Relaxed point defects in Mg2GeO4 (Fd-3m)

Each is one defect in a periodic cell, named by the atoms that it adds and removes. Nearby atoms may have rearranged, and its site needn't be the most stable one. Unless it was free, the lattice is the bulk crystal's, which may come from another functional.

One Ge vacancy (Ge11Mg24O48, charge +1, atomic moments summing to 0.9 μB), loosely relaxed in r2SCAN:
83
Lattice="8.2476 -4.1238 4.1238 8.2476 4.1238 -4.1238 4.1238 8.2476 4.1238" pbc="T T T"
Mg 10.262 3.917 -2.119
O 8.266 4.136 -2.11
Ge 7.222 3.074 -1.059
O 11.346 7.19 -0.699
O 6.195 4.123 -0.053
O 10.282 4.142 -0.092
O 8.257 6.172 -0.091
O 2.049 0.028 0.002
O 6.158 0.002 0.034
Mg 8.237 -0.008 0.016
O 4.048 2.043 -0.016
O 8.251 2.05 -0.012
Mg 10.293 2.03 -0.013
O 12.33 2.071 -0.027
Mg 12.311 4.131 -0.021
O 14.382 4.146 -0.012
Mg 8.226 8.196 -0.028
Mg 10.337 10.308 -0.023
O 12.368 10.308 -0.008
O 12.25 6.312 0.081
O 10.477 8.06 0.06
Ge 13.349 1.012 0.995
Ge 5.109 1.057 1.047
Ge 9.277 5.162 0.999
Ge 13.369 9.211 0.998
O 4.281 4.265 1.903
Mg 10.305 0.001 2.038
O 12.343 -0.037 2.037
Mg 16.287 2.012 2.013
O 10.291 2.054 2.032
O 14.346 2.072 2.039
Mg 6.208 4.128 2.041
O 8.253 4.117 2.042
Mg 14.397 4.127 2.039
O 12.336 4.157 2.019
O 6.216 6.219 2.032
O 14.41 6.163 2.043
O 16.502 8.23 2.05
O 8.277 8.252 2.023
O 10.315 10.278 2.024
O 6.162 -2.068 2.074
O 4.027 0.04 2.07
O 8.252 -0.004 2.062
O 6.176 2.057 2.074
Mg 8.237 2.058 2.057
O 16.521 4.031 2.054
O 10.276 6.174 2.087
Mg 12.34 6.191 2.119
Mg 10.316 8.228 2.13
O 12.355 8.228 2.099
O 14.422 10.224 2.051
Mg 16.485 10.283 2.063
Ge 7.194 -1.017 3.088
Ge 11.316 3.103 3.068
Ge 7.237 7.227 3.079
Ge 15.469 7.187 3.077
Mg 10.27 -2.095 3.915
O 8.252 -2.075 4.131
O 10.297 -0.086 4.118
Mg 12.353 -0.02 4.1
O 8.254 2.033 4.125
Mg 6.188 2.082 4.112
O 12.351 2.067 4.089
Mg 14.393 2.053 4.11
O 6.199 4.096 4.102
Mg 8.246 4.113 4.112
O 10.291 4.128 4.123
O 14.423 4.102 4.076
O 16.534 6.12 4.086
O 8.235 6.192 4.143
Mg 10.282 6.182 4.14
O 12.331 6.186 4.126
O 14.434 8.218 4.117
O 18.549 8.236 4.111
Ge 13.381 5.128 5.109
Ge 9.298 0.987 5.156
O 14.445 6.174 6.096
Mg 16.509 6.176 6.143
O 10.309 2.036 6.194
Mg 12.374 2.063 6.17
Mg 10.298 4.101 6.168
O 12.357 4.118 6.179
Mg 12.355 4.107 8.21

One Ge vacancy (Ge11Mg24O48, charge +3, atomic moments summing to 0.9 μB), loosely relaxed in r2SCAN:
83
Lattice="8.2476 -4.1238 4.1238 8.2476 4.1238 -4.1238 4.1238 8.2476 4.1238" pbc="T T T"
Mg 8.251 4.122 -4.103
Mg 10.281 3.91 -2.083
O 8.276 4.142 -2.051
Ge 7.227 3.082 -1.019
O 10.676 7.197 -0.595
O 10.373 4.178 -0.065
O 2.064 0.016 0.041
Mg 8.236 -0.001 0.039
O 14.46 0.013 0.009
O 8.262 2.048 0.009
Mg 10.301 2.006 -0.001
O 12.335 1.99 -0.023
Mg 12.395 3.927 0.034
O 6.189 4.121 0.016
O 14.41 4.133 0.025
Mg 6.162 6.181 0.019
O 8.277 6.202 -0.04
O 10.302 8.296 0.006
O 12.369 10.289 -0.001
O 6.173 0.004 0.063
O 4.084 2.072 0.052
Ge 13.376 0.994 1.029
Ge 9.326 5.171 1.009
Ge 13.384 9.201 1.003
Ge 5.133 1.044 1.09
Mg 16.305 2.025 2.049
O 12.364 4.142 2.038
O 10.365 6.214 2.037
O 14.411 6.157 2.045
O 12.33 8.154 2.013
O 16.509 8.214 2.047
O 6.164 -2.059 2.098
O 8.269 0.006 2.098
Mg 10.316 -0.011 2.058
O 12.358 -0.048 2.056
O 4.057 0.055 2.141
O 10.339 2.04 2.05
O 6.176 2.078 2.133
Mg 8.296 2.055 2.068
O 14.356 2.066 2.081
Mg 6.329 4.14 2.051
O 8.318 4.119 2.058
Mg 14.419 4.118 2.073
O 16.53 4.057 2.099
O 4.152 4.171 2.084
O 6.186 6.176 2.073
O 8.255 8.246 2.066
O 14.428 10.21 2.06
Mg 8.262 10.297 2.058
O 10.318 10.292 2.059
Mg 16.49 10.255 2.064
Mg 10.291 8.255 2.19
Mg 12.394 6.143 2.255
O 3.792 3.076 2.699
Ge 7.221 -1.033 3.108
Ge 11.339 3.086 3.105
Ge 7.225 7.211 3.112
Ge 15.464 7.206 3.092
Mg 10.293 -2.103 3.963
Mg 12.395 -0.002 4.038
O 8.351 2.036 4.136
O 6.171 4.032 4.093
Mg 8.294 4.111 4.127
O 10.335 4.14 4.142
O 14.387 4.107 4.115
O 8.249 6.174 4.146
O 16.51 6.157 4.118
Mg 18.553 6.28 4.136
O 14.406 8.213 4.123
O 8.274 -2.062 4.172
O 10.366 -0.095 4.203
Mg 6.406 2.011 4.166
O 12.365 2.039 4.155
Mg 16.379 4.139 4.153
Mg 10.294 6.19 4.164
O 12.336 6.206 4.189
Ge 9.341 0.986 5.205
Ge 13.387 5.152 5.171
O 10.359 2.04 6.232
Mg 12.392 2.166 6.199
Mg 10.311 4.126 6.194
O 12.368 4.147 6.236
O 14.463 6.183 6.15
